Relaxed structures: R-3 CaSnO3(01-12) on F-43m AlP(110)

2 cells of CaSnO3(01-12) on 3 of AlP(110), with [2-1-10] along [001]; the film is strained by −0.7% and −3.4% in the plane and +2.0% along its normal. The learned potential PET-MAD placed the film on the substrate, for up to three pairs of terminations. DFT then relaxed up to 6 Å on each side of the interface, with the rest of the substrate held and the rest of the film rigid, and the same atoms of each slab alone.

The interface (30 Al, 20 Ca, 60 O, 30 P and 20 Sn atoms), relaxed in r2SCAN+rVV10:
160
Lattice="0 5.4636 0 -11.59 0 0 0 0 51.84" pbc="T T F"
P -7.732 1.223 6.631
P -3.868 1.223 6.631
P -0.005 1.223 6.631
Al -9.663 2.326 7.238
Al -5.799 2.326 7.238
Al -1.936 2.326 7.238
Al -7.728 0.003 8.653
Al -3.864 0.003 8.653
Al -0.001 0.003 8.653
P -9.66 4.099 8.747
P -5.797 4.099 8.747
P -1.934 4.099 8.747
P -7.727 1.342 10.646
P -3.863 1.342 10.646
P 0 1.342 10.646
Al -9.657 2.717 10.685
Al -5.794 2.717 10.685
Al -1.93 2.717 10.685
Al -7.727 0 12.593
Al -3.863 0 12.593
Al 0 0 12.593
P -9.658 4.098 12.593
P -5.795 4.098 12.593
P -1.932 4.098 12.593
P -7.727 1.366 14.524
P -3.863 1.366 14.524
P 0 1.366 14.524
Al -9.658 2.732 14.524
Al -5.795 2.732 14.524
Al -1.932 2.732 14.524
Al -7.727 0 16.456
Al -3.863 0 16.456
Al 0 0 16.456
P -9.658 4.098 16.456
P -5.795 4.098 16.456
P -1.932 4.098 16.456
P -7.727 1.366 18.388
P -3.863 1.366 18.388
P 0 1.366 18.388
Al -9.658 2.732 18.388
Al -5.795 2.732 18.388
Al -1.932 2.732 18.388
P -1.955 4.139 20.231
Al -3.908 0.009 20.319
P -9.621 4.092 20.332
Al -11.573 5.411 20.265
Al -7.702 0.039 20.393
P -5.814 4.073 20.381
P -0.022 1.335 22.139
Al -1.907 2.728 22.084
P -3.854 1.412 22.223
Al -9.701 2.655 22.212
P -7.718 1.397 22.415
Al -5.768 2.785 22.406
Al -0.125 0.008 24.05
P -1.853 3.926 24.014
Al -3.601 5.419 24.035
P -9.763 4.007 24.131
P -5.754 4.267 24.305
Al -7.879 5.386 24.313
O -3.242 0.548 25.678
O -0.019 0.798 25.677
O -8.422 0.428 25.973
Ca -7.562 2.571 26.22
Ca -1.896 2.263 26.283
Sn -10.267 4.943 26.477
O -5.777 1.331 26.591
Sn -4.745 5.076 26.683
O -0.266 3.79 27.23
O -3.54 3.486 27.413
O -9.241 3.462 27.564
O -6.176 3.963 27.572
O -10.084 0.551 28.298
Sn -5.079 2.337 28.255
Sn -10.819 2.413 28.307
Ca -1.944 5.013 28.299
Ca -7.774 5.235 28.346
O -4.048 0.568 28.478
O -1.129 1.674 28.759
O -6.989 1.724 28.909
O -5.056 3.03 30.203
O -10.902 3.065 30.202
O -2.117 4.214 30.42
O -7.961 4.239 30.459
Ca -10.124 5.172 30.576
Ca -4.355 5.152 30.562
Sn -1.254 2.396 30.726
Sn -7.025 2.438 30.757
O -8.585 1.291 31.429
O -2.79 1.291 31.429
O -5.984 0.818 31.629
O -0.189 0.818 31.629
Sn -7.531 5.153 32.331
Sn -1.736 5.153 32.331
Ca -10.221 2.414 32.482
Ca -4.426 2.414 32.482
O -6.62 3.348 32.604
O -0.825 3.348 32.604
O -9.446 4.503 32.895
O -3.651 4.503 32.895
O -7.564 0.338 34.286
O -1.769 0.338 34.286
O -10.393 1.491 34.577
O -4.598 1.491 34.577
Ca -6.789 2.426 34.7
Ca -0.994 2.426 34.7
Sn -9.479 5.151 34.851
Sn -3.684 5.151 34.851
O -11.026 4.023 35.553
O -5.231 4.023 35.553
O -8.426 3.549 35.753
O -2.631 3.549 35.753
Sn -9.973 2.421 36.456
Sn -4.178 2.421 36.456
Ca -6.868 5.146 36.606
Ca -1.073 5.146 36.606
O -9.061 0.616 36.729
O -3.266 0.616 36.729
O -6.092 1.771 37.02
O -0.297 1.771 37.02
O -10.005 3.07 38.41
O -4.21 3.07 38.41
O -7.039 4.223 38.701
O -1.244 4.223 38.701
Ca -9.23 5.157 38.824
Ca -3.435 5.157 38.824
Sn -6.126 2.419 38.975
Sn -0.331 2.419 38.975
O -7.673 1.291 39.677
O -1.878 1.291 39.677
O -10.867 0.818 39.877
O -5.072 0.818 39.877
Sn -6.612 5.162 40.59
Sn -0.817 5.162 40.59
Ca -9.317 2.446 40.679
Ca -3.522 2.446 40.679
O -11.503 3.352 40.85
O -5.708 3.352 40.85
O -8.517 4.506 41.165
O -2.721 4.506 41.165
O -6.632 0.352 42.538
O -0.837 0.352 42.538
O -9.483 1.543 42.71
O -3.688 1.543 42.71
Ca -5.932 2.492 42.983
Ca -0.137 2.492 42.983
Sn -8.562 5.214 43.104
Sn -2.767 5.214 43.104
O -10.148 4.148 43.815
O -4.353 4.148 43.815
O -7.558 3.624 44.111
O -1.763 3.624 44.111
Sn -9.134 2.424 44.547
Sn -3.339 2.424 44.547
O -8.072 0.755 44.9
O -2.277 0.755 44.9
Ca -5.983 5.309 44.96
Ca -0.188 5.309 44.96
O -10.889 1.877 45.222
O -5.094 1.877 45.222

The strained slab of R-3 CaSnO3(01-12) alone (20 Ca, 60 O and 20 Sn atoms), relaxed in r2SCAN+rVV10:
100
Lattice="0 5.4636 0 -11.59 0 0 0 0 33.6" pbc="T T F"
O -8.568 0.232 7.235
O -2.773 0.233 7.236
Ca -7.673 2.257 7.513
Ca -1.879 2.257 7.513
O -11.385 1.341 7.562
O -5.59 1.341 7.562
Sn -10.314 5.146 7.917
Sn -4.519 5.146 7.917
O -6.097 3.947 8.338
O -0.301 3.947 8.338
O -9.305 3.423 8.641
O -3.51 3.423 8.641
Sn -10.893 2.358 9.345
Sn -5.099 2.358 9.345
Ca -7.718 5.075 9.477
Ca -1.923 5.075 9.477
O -9.978 0.561 9.746
O -4.183 0.561 9.746
O -7.028 1.754 9.916
O -1.232 1.754 9.915
O -10.939 3.067 11.279
O -5.144 3.067 11.28
O -7.946 4.216 11.604
O -2.151 4.216 11.604
Ca -10.133 5.123 11.781
Ca -4.338 5.123 11.781
Sn -7.043 2.408 11.867
Sn -1.248 2.408 11.867
O -8.583 1.29 12.576
O -2.788 1.29 12.576
O -5.982 0.817 12.776
O -0.187 0.817 12.776
Sn -7.529 5.152 13.479
Sn -1.734 5.152 13.479
Ca -10.219 2.413 13.63
Ca -4.424 2.413 13.63
O -6.617 3.347 13.752
O -0.822 3.347 13.752
O -9.443 4.502 14.043
O -3.648 4.502 14.043
O -7.562 0.337 15.434
O -1.767 0.337 15.434
O -10.39 1.49 15.724
O -4.595 1.49 15.724
Ca -6.786 2.425 15.847
Ca -0.991 2.425 15.847
Sn -9.477 5.15 15.998
Sn -3.682 5.15 15.998
O -11.024 4.022 16.701
O -5.229 4.022 16.701
O -8.423 3.548 16.901
O -2.628 3.548 16.901
Sn -9.97 2.42 17.603
Sn -4.175 2.42 17.603
Ca -6.865 5.145 17.754
Ca -1.07 5.145 17.754
O -9.059 0.615 17.876
O -3.264 0.615 17.876
O -6.09 1.77 18.167
O -0.295 1.77 18.167
O -10.003 3.069 19.558
O -4.208 3.069 19.558
O -7.037 4.222 19.849
O -1.242 4.222 19.849
Ca -9.228 5.156 19.971
Ca -3.433 5.156 19.971
Sn -6.123 2.418 20.122
Sn -0.328 2.418 20.122
O -7.67 1.29 20.825
O -1.875 1.29 20.825
O -10.865 0.817 21.025
O -5.07 0.817 21.025
Sn -6.61 5.161 21.738
Sn -0.815 5.161 21.738
Ca -9.314 2.445 21.827
Ca -3.519 2.445 21.827
O -11.501 3.351 21.998
O -5.706 3.351 21.998
O -8.514 4.505 22.313
O -2.719 4.505 22.313
O -6.63 0.351 23.685
O -0.835 0.351 23.685
O -9.48 1.542 23.857
O -3.685 1.542 23.857
Ca -5.93 2.491 24.13
Ca -0.135 2.491 24.13
Sn -8.56 5.213 24.252
Sn -2.764 5.213 24.252
O -10.146 4.147 24.962
O -4.351 4.147 24.962
O -7.555 3.623 25.259
O -1.76 3.623 25.259
Sn -9.132 2.423 25.695
Sn -3.337 2.423 25.695
O -8.069 0.754 26.048
O -2.274 0.754 26.048
Ca -5.98 5.308 26.107
Ca -0.185 5.308 26.107
O -10.886 1.876 26.37
O -5.091 1.876 26.37
